Relaxed crystal structures

PdCr2Se4 (Fd-3m), relaxed in r2SCAN:
{"group": "Fd-3m", "origin": 2, "cell": {"a": 10.508}, "sites": [["Pd", "8a", 0.125, 0.125, 0.125], ["Cr", "16d", 0.5, 0.5, 0.5], ["Se", "32e", 0.2606, 0.2606, 0.2606]]}

CuCr2Se4 (Fd-3m), relaxed in r2SCAN:
{"group": "Fd-3m", "origin": 2, "cell": {"a": 10.373}, "sites": [["Cu", "8a", 0.125, 0.125, 0.125], ["Cr", "16d", 0.5, 0.5, 0.5], ["Se", "32e", 0.257, 0.257, 0.257]]}
